Relaxed structures from a DFT study of interstitial O at the coincidence interface of Si-terminated CoSi2(111) with Si-terminated 3C-SiC(111)

They can include metastable forms and reference structures, such as a clean host or a free molecule. Learned potentials proposed many of the starting structures, and made any amorphous part.

A periodic cell (Co32OSi64), relaxed in r2SCAN:
97
Lattice="10.6311 0 0 0 10.6311 0 0 0 10.6311" pbc="T T T"
Co 0.036 5.268 0.002
Co 2.688 7.94 0.009
Co 8.017 7.94 0.009
Co 0.038 10.595 0.003
Co 5.354 10.599 0.007
Si 1.373 1.284 1.323
Si 4.016 1.288 1.326
Si 6.692 1.283 1.322
Si 9.334 1.287 1.325
Si 1.364 3.938 1.322
Si 4.031 3.938 1.315
Si 6.677 3.943 1.319
Si 9.343 3.932 1.319
Si 1.365 6.597 1.321
Si 4.02 6.604 1.327
Si 6.687 6.597 1.321
Si 9.343 6.604 1.326
Si 1.364 9.269 1.329
Si 4.03 9.258 1.329
Si 6.677 9.263 1.333
Si 9.344 9.263 1.326
Co 0.038 2.606 2.645
Co 5.354 2.603 2.641
Co 2.69 5.261 2.639
Co 8.019 5.261 2.639
Co 0.041 7.933 2.645
Co 5.355 7.926 2.664
Co 2.698 10.588 2.652
Co 8.011 10.588 2.652
Si 3.99 6.591 3.944
Si 6.72 6.596 3.943
Si 1.365 1.284 3.975
Si 4.031 1.276 3.978
Si 6.678 1.279 3.981
Si 9.344 1.279 3.971
Si 1.37 3.93 3.969
Si 4.022 3.926 3.964
Si 6.687 3.92 3.961
Si 9.338 3.934 3.973
Si 1.357 6.599 3.966
Si 9.353 6.595 3.961
Si 1.359 9.265 3.972
Si 4.019 9.262 3.982
Si 6.689 9.258 3.979
Si 9.351 9.268 3.976
Co 5.357 5.203 5.241
Co 2.691 2.601 5.3
Co 8.019 2.598 5.3
Co 0.039 5.254 5.295
Co 2.674 7.938 5.304
Co 8.035 7.937 5.303
Co 0.039 10.596 5.306
Co 5.353 10.575 5.314
Si 1.365 1.284 6.637
Si 4.021 1.288 6.642
Si 6.687 1.282 6.637
Si 9.343 1.286 6.642
Si 1.357 3.925 6.639
Si 3.99 3.904 6.633
Si 6.718 3.903 6.633
Si 9.351 3.92 6.634
Si 1.28 6.598 6.638
O 5.354 6.603 6.638
Si 7.002 6.588 6.626
Si 9.427 6.602 6.641
Si 1.356 9.281 6.645
Si 3.988 9.299 6.646
Si 6.718 9.297 6.646
Si 9.351 9.276 6.64
Si 3.705 6.614 6.653
Co 0.038 2.606 7.972
Co 5.354 2.625 7.965
Co 2.674 5.264 7.976
Co 8.032 5.263 7.974
Co 0.037 7.947 7.984
Co 5.351 7.999 8.038
Co 2.688 10.603 7.979
Co 8.017 10.6 7.979
Si 1.363 1.292 9.308
Si 4.03 1.291 9.299
Si 6.676 1.294 9.301
Si 9.342 1.286 9.303
Si 1.357 3.933 9.303
Si 4.018 3.943 9.3
Si 6.688 3.939 9.297
Si 9.348 3.936 9.306
Si 1.354 6.606 9.318
Si 3.988 6.605 9.336
Si 6.717 6.61 9.335
Si 9.35 6.602 9.313
Si 1.369 9.267 9.306
Si 4.02 9.281 9.318
Si 6.685 9.276 9.315
Si 9.338 9.271 9.31
Co 2.696 2.614 10.627
Co 8.01 2.613 10.627
Co 5.353 5.275 10.614

A periodic cell (Co32OSi64), relaxed in r2SCAN:
97
Lattice="10.6311 0 0 0 10.6311 0 0 0 10.6311" pbc="T T T"
Co 2.667 2.623 0.015
Co 7.97 2.626 0.016
Co 0.005 5.28 0.001
Co 5.319 5.26 0.009
Co 2.683 7.918 0.011
Co 7.955 7.919 0.013
Co 5.319 10.601 0.021
Co 0.002 0.022 0.074
Si 3.988 1.295 1.347
Si 6.65 1.291 1.343
Si 1.326 3.948 1.338
Si 3.993 3.941 1.34
Si 6.645 3.946 1.344
Si 9.312 3.945 1.335
Si 1.339 6.594 1.333
Si 3.999 6.591 1.343
Si 6.639 6.588 1.34
Si 9.3 6.598 1.337
Si 4 9.257 1.35
Si 1.335 1.299 1.352
Si 9.303 1.304 1.355
Si 1.368 9.264 1.371
Si 6.636 9.261 1.355
Si 9.269 9.26 1.373
Co 0.004 2.622 2.675
Co 5.32 2.619 2.671
Co 2.66 5.267 2.664
Co 7.978 5.268 2.664
Co 0.003 7.929 2.651
Co 5.318 7.923 2.67
Co 2.668 10.595 2.677
Co 7.97 10.595 2.677
Si 1.327 1.287 4
Si 3.994 1.287 3.994
Si 6.646 1.293 3.997
Si 9.312 1.282 3.997
Si 1.342 3.937 3.99
Si 3.985 3.941 3.993
Si 6.655 3.938 3.991
Si 9.297 3.942 3.993
Si 1.328 6.598 3.986
Si 3.994 6.587 3.986
Si 6.645 6.593 3.989
Si 9.312 6.593 3.983
Si 1.338 9.251 3.989
Si 3.993 9.259 3.994
Si 6.646 9.252 3.989
Si 9.302 9.259 3.994
Co 2.662 2.611 5.319
Co 7.979 2.612 5.319
Co 0.004 5.258 5.309
Co 5.32 5.261 5.312
Co 2.67 7.916 5.306
Co 7.972 7.916 5.306
Co 0.005 10.58 5.332
Co 5.322 10.588 5.313
Si 1.34 1.281 6.647
Si 4.001 1.291 6.644
Si 6.641 1.289 6.64
Si 9.301 1.285 6.65
Si 1.328 3.934 6.648
Si 3.995 3.933 6.639
Si 6.647 3.939 6.643
Si 9.313 3.931 6.646
Si 1.338 6.575 6.628
Si 3.989 6.588 6.64
Si 6.651 6.584 6.637
Si 9.304 6.58 6.631
Si 4.004 9.249 6.628
Si 9.271 9.246 6.612
Si 1.371 9.25 6.61
Si 6.639 9.254 6.634
Co 0.007 7.856 7.908
Co 0.004 2.599 7.982
Co 5.32 2.619 7.974
Co 2.67 5.253 7.967
Co 7.972 5.255 7.968
Co 5.321 7.909 7.963
Co 2.685 10.591 7.97
Co 7.956 10.592 7.972
Si 1.368 1.32 9.314
Si 4.001 1.3 9.308
Si 6.637 1.304 9.313
Si 9.27 1.321 9.314
Si 1.337 3.937 9.305
Si 3.993 3.941 9.31
Si 6.646 3.938 9.305
Si 9.302 3.942 9.309
Si 1.37 6.557 9.3
Si 4.002 6.575 9.302
Si 6.638 6.58 9.307
Si 9.271 6.558 9.3
Si 1.653 9.245 9.296
O 0.004 9.254 9.306
Si 4.077 9.257 9.309
Si 6.562 9.254 9.306
Si 8.987 9.265 9.318

A periodic cell (C52Co36OSi124), relaxed in r2SCAN with the first 53 atoms held:
213
Lattice="11.2757 0 0 -5.6379 9.765 0 0 0 22.6216" pbc="T T T"
Co 0.56 2.131 0.224
Co 3.724 2.077 0.18
Co 7.621 2.184 0.18
Co 5.58 5.506 0.18
Co -4.067 8.218 0.224
Co 3.518 9.182 0.224
Co -1.726 5.23 0.847
Co 1.977 5.653 0.847
Co -0.24 8.648 0.847
Si 2.005 0.775 1.145
Si 9.608 1.346 1.145
Si 5.312 7.645 1.145
Si 5.624 1.184 1.162
Si 0.259 4.25 1.183
Si 3.857 4.306 1.162
Si 7.444 4.276 1.162
Si -2.081 7.419 1.183
Si 1.834 7.861 1.183
Si 0.004 0 19.827
Si 6.062 1.487 19.945
Si 0.769 2.977 19.949
Si 3.901 3.776 19.945
Si 6.963 4.503 19.945
Si -3.438 7.615 19.949
Si 2.681 8.939 19.949
Si 2.999 0.852 20.002
Si 9.044 2.169 20.002
Si -1.332 5.279 19.962
Si 1.738 5.97 19.962
Si 4.882 6.745 20.002
Si -0.395 8.283 19.962
C -0.994 3.494 20.524
C 2.13 4.197 20.493
C -3.062 5.826 20.493
C 3.115 7.154 20.524
C -2.11 8.883 20.524
C 0.944 9.508 20.493
C 9.593 0.386 20.564
C 1.181 1.268 20.564
C 4.352 2.074 20.629
C 7.309 2.729 20.629
C 5.264 4.963 20.629
C 0.004 6.51 20.604
C 6.151 8.112 20.564
Si 5.642 3.255 22.177
Si 0.004 0 22.281
Si 2.08 3.745 22.298
Si -3.429 6.095 22.298
Si 1.361 9.69 22.298
Si -1.45 3.329 22.35
Si 3.486 6.842 22.35
Si -2.024 9.36 22.35
Si 0.004 6.51 22.529
Si 0.136 2.126 2.623
Si 3.73 2.125 2.609
Si 7.533 2.155 2.603
Si 5.604 5.435 2.604
Si -3.874 8.543 2.622
Si 3.695 8.807 2.625
Si 1.839 5.338 2.988
Si -1.96 5.427 2.987
Si 0.028 8.659 2.994
Co 1.908 0.951 3.402
Co 5.65 1.089 3.414
Co 9.449 1.165 3.402
Co 3.756 4.278 3.424
Co 7.434 4.318 3.424
Co 1.911 7.551 3.444
Co 5.495 7.586 3.404
Co -0.07 4.279 3.45
Co -1.916 7.609 3.456
Si 7.562 0.028 4.244
Si 1.872 3.141 4.239
Si 5.608 3.22 4.22
Si 7.403 6.51 4.241
Si 9.322 3.243 4.298
Si 3.746 6.446 4.307
Si -0.025 6.476 4.311
Si 5.612 9.741 4.264
Si -1.876 9.763 4.282
Si 5.592 1.041 5.742
Si 9.382 1.066 5.746
Si 7.49 4.301 5.741
Si 5.579 7.575 5.747
Si 1.827 1.015 5.756
Si -0.031 4.298 5.767
Si 3.718 4.321 5.753
Si -1.922 7.539 5.762
Si 1.845 7.567 5.762
Co 1.838 3.225 6.515
Co 5.604 3.222 6.479
Co 7.488 6.46 6.523
Co -1.925 9.68 6.538
Co 1.837 9.725 6.531
Co 9.377 3.235 6.562
Co -0.032 6.471 6.569
Co 3.7 6.499 6.583
Co 5.575 9.721 6.603
Si 3.736 2.121 7.201
Si 7.482 2.145 7.207
Si 5.588 5.382 7.215
Si -0.029 2.137 7.34
Si -3.827 8.608 7.331
Si -0.043 8.63 7.347
Si -1.901 5.382 7.358
Si 1.843 5.39 7.355
Si 3.683 8.66 7.377
Si -1.862 3.231 8.828
Si 5.557 3.212 8.758
Si 1.872 3.254 8.789
Si 7.52 6.382 8.799
Si -0.041 6.465 8.827
Si -1.962 9.605 8.775
Si 1.755 9.74 8.813
Si 3.667 6.542 8.851
Si 5.469 9.677 8.891
Co 3.735 2.047 9.41
Co 7.477 2.163 9.417
Co 5.566 5.406 9.431
Co 0.044 2.131 9.691
Co -3.916 8.494 9.694
Co -1.812 5.338 9.795
Co 1.849 5.465 9.761
Co -0.149 8.598 9.802
Co 3.561 8.789 9.884
Si 1.801 0.908 9.964
Si 7.43 4.314 10.149
Si 5.655 1.095 10.159
Si 3.755 4.231 10.169
Si 0.07 4.267 10.231
Si -2.009 7.485 10.215
Si 1.758 7.601 10.201
Si 9.327 1.247 10.272
Si 5.404 7.49 10.255
O 2.917 1.361 11.109
Si -1.351 5.294 12.269
Si 1.748 5.957 12.283
Si -0.356 8.318 12.257
Si 2.728 8.96 12.319
Si 0.782 3.009 12.401
Si -3.422 7.628 12.37
Si 6.087 1.497 12.465
Si 9.104 2.206 12.465
Si 3.924 3.793 12.479
Si 6.972 4.513 12.457
Si 4.848 6.775 12.46
Si 0.033 0.017 12.643
Si 3.071 0.862 12.658
C 0.007 6.521 12.925
C -0.923 3.524 13.032
C 2.148 4.23 13.026
C -3.039 5.828 13.011
C 3.08 7.213 13.009
C -2.107 8.847 13.028
C 0.963 9.509 12.995
C 9.579 0.475 13.113
C 1.291 1.287 13.132
C 7.387 2.747 13.07
C 5.249 5.026 13.077
C 6.126 8.049 13.099
C 4.391 2.061 13.156
Si 0.013 6.519 14.846
Si -0.882 3.529 14.922
Si 2.163 4.266 14.928
Si -3.015 5.79 14.917
Si 3.053 7.243 14.904
Si -2.123 8.787 14.929
Si 0.907 9.503 14.904
Si 9.551 0.489 14.99
Si 1.293 1.286 15.016
Si 4.375 2.04 15.012
Si 7.39 2.756 14.961
Si 5.235 5.026 14.964
Si 6.11 8.027 14.988
C 0.429 4.775 15.523
C -1.705 7.03 15.522
C 1.318 7.75 15.515
C 4.806 0.263 15.562
C 7.816 0.994 15.568
C -0.45 1.777 15.567
C 2.611 2.532 15.584
C 5.67 3.28 15.594
C 8.679 4.025 15.557
C 3.486 5.51 15.555
C 6.54 6.276 15.572
C 4.355 8.492 15.553
C -3.863 9.292 15.561
Si -0.456 1.768 17.443
Si 0.427 4.772 17.427
Si -1.708 7.027 17.427
Si 1.314 7.748 17.421
Si 4.355 8.488 17.434
Si -3.871 9.292 17.441
Si 4.776 0.257 17.461
Si 7.805 0.973 17.458
Si 2.59 2.539 17.469
Si 5.657 3.268 17.465
Si 8.686 4.003 17.458
Si 3.49 5.523 17.456
Si 6.552 6.275 17.462
C 0.009 0.005 17.977
C 2.627 8.975 18.047
C 3.032 0.802 18.086
C 6.067 1.506 18.066
C 9.083 2.223 18.086
C 0.831 3.019 18.053
C 3.921 3.779 18.067
C 6.963 4.505 18.07
C -1.297 5.274 18.061
C 1.738 6.004 18.059
C 4.828 6.757 18.085
C -3.429 7.552 18.051
C -0.41 8.265 18.061

A periodic cell (C52Co36OSi124), relaxed in r2SCAN with the first 53 atoms held:
213
Lattice="11.2757 0 0 -5.6379 9.765 0 0 0 22.6216" pbc="T T T"
Co 0.56 2.131 0.224
Co 3.724 2.077 0.18
Co 7.621 2.184 0.18
Co 5.58 5.506 0.18
Co -4.067 8.218 0.224
Co 3.518 9.182 0.224
Co -1.726 5.23 0.847
Co 1.977 5.653 0.847
Co -0.24 8.648 0.847
Si 2.005 0.775 1.145
Si 9.608 1.346 1.145
Si 5.312 7.645 1.145
Si 5.624 1.184 1.162
Si 0.259 4.25 1.183
Si 3.857 4.306 1.162
Si 7.444 4.276 1.162
Si -2.081 7.419 1.183
Si 1.834 7.861 1.183
Si 0.004 0 19.827
Si 6.062 1.487 19.945
Si 0.769 2.977 19.949
Si 3.901 3.776 19.945
Si 6.963 4.503 19.945
Si -3.438 7.615 19.949
Si 2.681 8.939 19.949
Si 2.999 0.852 20.002
Si 9.044 2.169 20.002
Si -1.332 5.279 19.962
Si 1.738 5.97 19.962
Si 4.882 6.745 20.002
Si -0.395 8.283 19.962
C -0.994 3.494 20.524
C 2.13 4.197 20.493
C -3.062 5.826 20.493
C 3.115 7.154 20.524
C -2.11 8.883 20.524
C 0.944 9.508 20.493
C 9.593 0.386 20.564
C 1.181 1.268 20.564
C 4.352 2.074 20.629
C 7.309 2.729 20.629
C 5.264 4.963 20.629
C 0.004 6.51 20.604
C 6.151 8.112 20.564
Si 5.642 3.255 22.177
Si 0.004 0 22.281
Si 2.08 3.745 22.298
Si -3.429 6.095 22.298
Si 1.361 9.69 22.298
Si -1.45 3.329 22.35
Si 3.486 6.842 22.35
Si -2.024 9.36 22.35
Si 0.004 6.51 22.529
Si 0.174 2.125 2.62
Si 3.761 2.122 2.606
Si 7.568 2.152 2.607
Si 5.639 5.435 2.611
Si -3.842 8.55 2.621
Si 3.726 8.813 2.618
Si 1.902 5.331 2.985
Si -1.889 5.438 2.994
Si 0.088 8.659 2.987
Co 1.951 0.95 3.408
Co 5.688 1.081 3.416
Co 9.493 1.165 3.405
Co 3.807 4.268 3.43
Co 7.5 4.327 3.421
Co 1.965 7.544 3.437
Co -1.864 7.626 3.442
Co 5.532 7.593 3.403
Co -0.006 4.279 3.461
Si 7.616 0.026 4.242
Si 5.67 3.22 4.199
Si 7.456 6.522 4.23
Si 3.807 -0.001 4.306
Si 1.926 3.138 4.253
Si 9.39 3.241 4.3
Si 3.799 6.438 4.302
Si 0.034 6.483 4.302
Si -5.612 9.742 4.284
Si 5.659 1.025 5.74
Si 7.569 4.311 5.747
Si 1.906 1.016 5.752
Si 9.474 1.052 5.751
Si 0.055 4.306 5.769
Si 3.784 4.322 5.751
Si -1.847 7.563 5.755
Si 1.919 7.57 5.754
Si 5.647 7.59 5.752
Co 5.67 3.206 6.445
Co 1.914 3.223 6.543
Co -3.712 6.491 6.506
Co 1.921 9.715 6.526
Co -1.792 3.225 6.571
Co 0.046 6.485 6.552
Co 3.769 6.511 6.569
Co -5.596 9.726 6.647
Co -1.856 9.694 6.586
Si 7.562 2.136 7.144
Si 3.803 2.12 7.215
Si 5.655 5.388 7.193
Si -1.817 5.396 7.325
Si 0.094 2.113 7.38
Si 1.922 5.401 7.351
Si -3.739 8.622 7.392
Si 0.036 8.641 7.352
Si 3.795 8.664 7.405
Si 5.662 3.157 8.688
Si -1.645 3.165 8.823
Si 1.968 3.264 8.822
Si -3.694 6.439 8.758
Si 0.061 6.488 8.804
Si 3.797 6.513 8.837
Si 1.857 9.699 8.806
Si -1.888 9.64 8.851
Si -5.586 9.699 8.965
Co 7.63 2.124 9.341
Co 3.801 2.081 9.444
Co 5.671 5.334 9.399
Co -1.717 5.338 9.743
Si 7.669 4.249 9.808
Co 1.928 5.489 9.756
Co -0.038 8.608 9.774
Co 3.719 8.785 9.846
Co 0.232 2.126 9.879
Co -3.8 8.43 9.886
Si 5.744 1.111 10.141
Si 3.808 4.245 10.153
Si 0.149 4.304 10.205
Si -1.854 7.476 10.196
Si 1.882 7.629 10.209
Si 2.076 0.9 10.28
Si 9.455 1.228 10.288
Si 5.486 7.423 10.322
O 6.635 4.536 11.05
Si -1.376 5.287 12.263
Si 1.736 5.951 12.282
Si -3.483 7.64 12.332
Si -0.381 8.302 12.271
Si 6.056 1.508 12.45
Si 0.768 2.965 12.352
Si 2.688 8.954 12.351
Si 3.008 0.804 12.468
Si 9.072 2.217 12.46
Si 3.898 3.792 12.474
Si 4.822 6.792 12.502
Si -0.012 0.025 12.641
Si 6.884 4.549 12.654
C -0.009 6.512 12.922
C -0.936 3.52 13.009
C 2.122 4.217 13.005
C -3.071 5.831 13.015
C 3.049 7.216 13.03
C -2.133 8.817 13.011
C 0.927 9.515 12.994
C 9.533 0.483 13.119
C 1.27 1.275 13.114
C 4.326 2.033 13.068
C 7.35 2.764 13.079
C 6.09 8.069 13.133
C 5.173 5.041 13.172
Si -0.005 6.516 14.846
Si -0.898 3.525 14.908
Si 2.137 4.261 14.918
Si -3.026 5.801 14.927
Si 3.027 7.246 14.922
Si -2.147 8.788 14.906
Si 0.879 9.506 14.907
Si 9.528 0.491 14.996
Si 1.288 1.278 14.994
Si 4.329 2.021 14.959
Si 7.365 2.748 14.974
Si 5.179 5.031 15.021
Si 6.09 8.036 15.003
C 4.779 0.263 15.547
C 0.409 4.772 15.518
C -1.719 7.034 15.523
C 1.294 7.753 15.519
C 7.793 0.992 15.573
C -0.462 1.775 15.556
C 2.591 2.529 15.57
C 5.632 3.264 15.583
C 8.661 4.023 15.553
C 3.441 5.513 15.582
C 6.519 6.277 15.585
C 4.332 8.495 15.563
C -3.876 9.292 15.563
Si -0.463 1.766 17.436
Si 0.414 4.77 17.424
Si -1.719 7.028 17.427
Si 1.298 7.75 17.425
Si 4.343 8.49 17.44
Si -3.878 9.293 17.439
Si 4.76 0.26 17.452
Si 7.793 0.972 17.462
Si 2.58 2.537 17.46
Si 5.637 3.258 17.46
Si 8.675 4.001 17.456
Si 3.466 5.525 17.471
Si 6.541 6.275 17.468
C 0.001 0.005 17.977
C 0.823 3.018 18.049
C 3.023 0.804 18.085
C 6.055 1.502 18.066
C 9.075 2.222 18.084
C 3.907 3.778 18.067
C 6.95 4.499 18.066
C -1.308 5.274 18.059
C 1.72 6.006 18.066
C 4.816 6.756 18.088
C -3.437 7.553 18.053
C -0.422 8.268 18.06
C 2.615 8.975 18.05

A periodic cell (C52Co36OSi124), relaxed in r2SCAN with the first 53 atoms held:
213
Lattice="11.2757 0 0 -5.6379 9.765 0 0 0 22.6216" pbc="T T T"
Co 0.56 2.131 0.224
Co 3.724 2.077 0.18
Co 7.621 2.184 0.18
Co 5.58 5.506 0.18
Co -4.067 8.218 0.224
Co 3.518 9.182 0.224
Co -1.726 5.23 0.847
Co 1.977 5.653 0.847
Co -0.24 8.648 0.847
Si 2.005 0.775 1.145
Si 9.608 1.346 1.145
Si 5.312 7.645 1.145
Si 5.624 1.184 1.162
Si 0.259 4.25 1.183
Si 3.857 4.306 1.162
Si 7.444 4.276 1.162
Si -2.081 7.419 1.183
Si 1.834 7.861 1.183
Si 0.004 0 19.827
Si 6.062 1.487 19.945
Si 0.769 2.977 19.949
Si 3.901 3.776 19.945
Si 6.963 4.503 19.945
Si -3.438 7.615 19.949
Si 2.681 8.939 19.949
Si 2.999 0.852 20.002
Si 9.044 2.169 20.002
Si -1.332 5.279 19.962
Si 1.738 5.97 19.962
Si 4.882 6.745 20.002
Si -0.395 8.283 19.962
C -0.994 3.494 20.524
C 2.13 4.197 20.493
C -3.062 5.826 20.493
C 3.115 7.154 20.524
C -2.11 8.883 20.524
C 0.944 9.508 20.493
C 9.593 0.386 20.564
C 1.181 1.268 20.564
C 4.352 2.074 20.629
C 7.309 2.729 20.629
C 5.264 4.963 20.629
C 0.004 6.51 20.604
C 6.151 8.112 20.564
Si 5.642 3.255 22.177
Si 0.004 0 22.281
Si 2.08 3.745 22.298
Si -3.429 6.095 22.298
Si 1.361 9.69 22.298
Si -1.45 3.329 22.35
Si 3.486 6.842 22.35
Si -2.024 9.36 22.35
Si 0.004 6.51 22.529
Si 0.157 2.059 2.612
Si 3.742 2.057 2.6
Si 7.536 2.09 2.606
Si 5.613 5.369 2.604
Si -3.862 8.48 2.613
Si 3.706 8.737 2.635
Si 1.869 5.234 2.975
Si -1.958 5.305 2.991
Si 0.034 8.542 2.992
Co 1.931 0.866 3.382
Co 5.651 0.977 3.4
Co 9.464 1.092 3.398
Co 3.786 4.182 3.428
Co 7.42 4.23 3.443
Co -1.916 7.498 3.445
Co 1.932 7.452 3.417
Co 5.514 7.513 3.395
Co -0.048 4.187 3.464
Si 1.898 3.037 4.209
Si 7.416 6.414 4.242
Si 1.934 9.701 4.231
Si 5.63 9.659 4.24
Si 5.618 3.103 4.255
Si 9.323 3.157 4.298
Si 3.77 6.346 4.271
Si -0.01 6.376 4.285
Si -1.875 9.65 4.29
Si 1.857 0.859 5.72
Si 5.596 0.915 5.749
Si 9.41 0.934 5.75
Si 3.738 4.178 5.744
Si 5.619 7.435 5.727
Si 1.867 7.456 5.746
Si -0.013 4.167 5.765
Si 7.485 4.164 5.759
Si -1.914 7.422 5.751
Co 1.855 3.032 6.459
Co 5.594 3.072 6.532
Co 7.514 6.324 6.534
Co -0.026 6.364 6.525
Co 3.743 6.375 6.522
Co 1.851 9.613 6.51
Co 9.394 3.106 6.558
Co -1.915 9.552 6.566
Co 5.624 9.553 6.565
Si 7.505 2.021 7.241
Si 1.864 5.214 7.197
Si 5.606 5.254 7.229
Si -0.016 1.969 7.298
Si 3.725 1.965 7.273
Si -1.865 5.243 7.355
Si -3.793 8.457 7.374
Si -0.022 8.515 7.35
Si 3.714 8.541 7.356
Si 1.855 3.01 8.738
Si 5.553 3.041 8.805
Si 9.456 3.063 8.829
Si 7.567 6.218 8.805
Si -0.008 6.329 8.762
Si 3.723 6.394 8.761
Si -1.967 9.46 8.835
Si 1.787 9.666 8.788
Si 5.605 9.44 8.854
Co 1.876 5.164 9.399
Co 3.658 1.847 9.539
Co 7.488 2.055 9.471
Co 5.597 5.25 9.454
Co 0.027 1.808 9.591
Co -1.706 5.17 9.836
Co -3.83 8.248 9.817
Co -0.082 8.478 9.77
Co 3.599 8.652 9.783
Si 3.755 4.042 10.123
Si 1.82 7.467 10.064
Si 1.871 0.692 10.23
Si 5.635 0.961 10.189
Si 7.49 4.203 10.164
Si -1.887 7.315 10.214
Si 9.315 1.079 10.289
Si 0.153 3.943 10.256
Si 5.403 7.334 10.283
O 1.922 6.143 11.069
Si -1.354 5.31 12.282
Si -3.464 7.661 12.319
Si -0.365 8.33 12.269
Si 3.027 0.882 12.415
Si 2.735 9.02 12.365
Si 0.041 0.14 12.51
Si 6.076 1.528 12.453
Si 9.095 2.231 12.47
Si 0.808 3.154 12.469
Si 3.906 3.858 12.481
Si 6.965 4.553 12.459
Si 4.835 6.837 12.509
Si 1.759 6.069 12.681
C -3.049 5.867 13.005
C -0.016 6.56 13.018
C -2.123 8.874 12.974
C 0.952 9.538 12.999
C 9.583 0.524 13.129
C 1.308 1.404 13.086
C 4.343 2.09 13.06
C 7.372 2.779 13.063
C -0.941 3.561 13.055
C 2.172 4.321 13.14
C 5.24 5.071 13.083
C 3.097 7.309 13.134
C 6.113 8.141 13.076
Si -0.895 3.559 14.938
Si -3.029 5.827 14.909
Si -0.022 6.56 14.918
Si -2.139 8.831 14.884
Si 0.901 9.535 14.911
Si 9.558 0.53 14.991
Si 1.307 1.338 14.973
Si 4.344 2.057 14.956
Si 7.379 2.783 14.957
Si 2.175 4.301 15.009
Si 5.229 5.059 14.973
Si 3.074 7.316 14.996
Si 6.109 8.087 14.963
C 4.794 0.294 15.538
C -1.733 7.074 15.535
C -3.864 9.341 15.539
C 7.814 1.024 15.568
C -0.442 1.812 15.563
C 2.615 2.56 15.599
C 5.649 3.296 15.569
C 8.664 4.057 15.56
C 0.419 4.806 15.556
C 3.493 5.556 15.599
C 6.53 6.319 15.564
C 1.31 7.788 15.552
C 4.372 8.549 15.589
Si 4.769 0.279 17.447
Si -0.451 1.788 17.439
Si 0.419 4.79 17.447
Si -1.724 7.053 17.433
Si 1.308 7.773 17.443
Si -3.871 9.318 17.426
Si 7.804 0.994 17.457
Si 2.593 2.553 17.475
Si 5.647 3.279 17.452
Si 8.677 4.022 17.457
Si 3.496 5.547 17.483
Si 6.547 6.299 17.455
Si 4.366 8.52 17.453
C 0.017 0.03 17.984
C 3.033 0.816 18.087
C 6.064 1.52 18.062
C 9.084 2.24 18.084
C 0.832 3.035 18.059
C 3.92 3.794 18.073
C 6.954 4.52 18.064
C -1.306 5.294 18.066
C 1.735 6.022 18.071
C 4.831 6.78 18.097
C -3.438 7.574 18.052
C -0.418 8.285 18.064
C 2.628 8.996 18.056
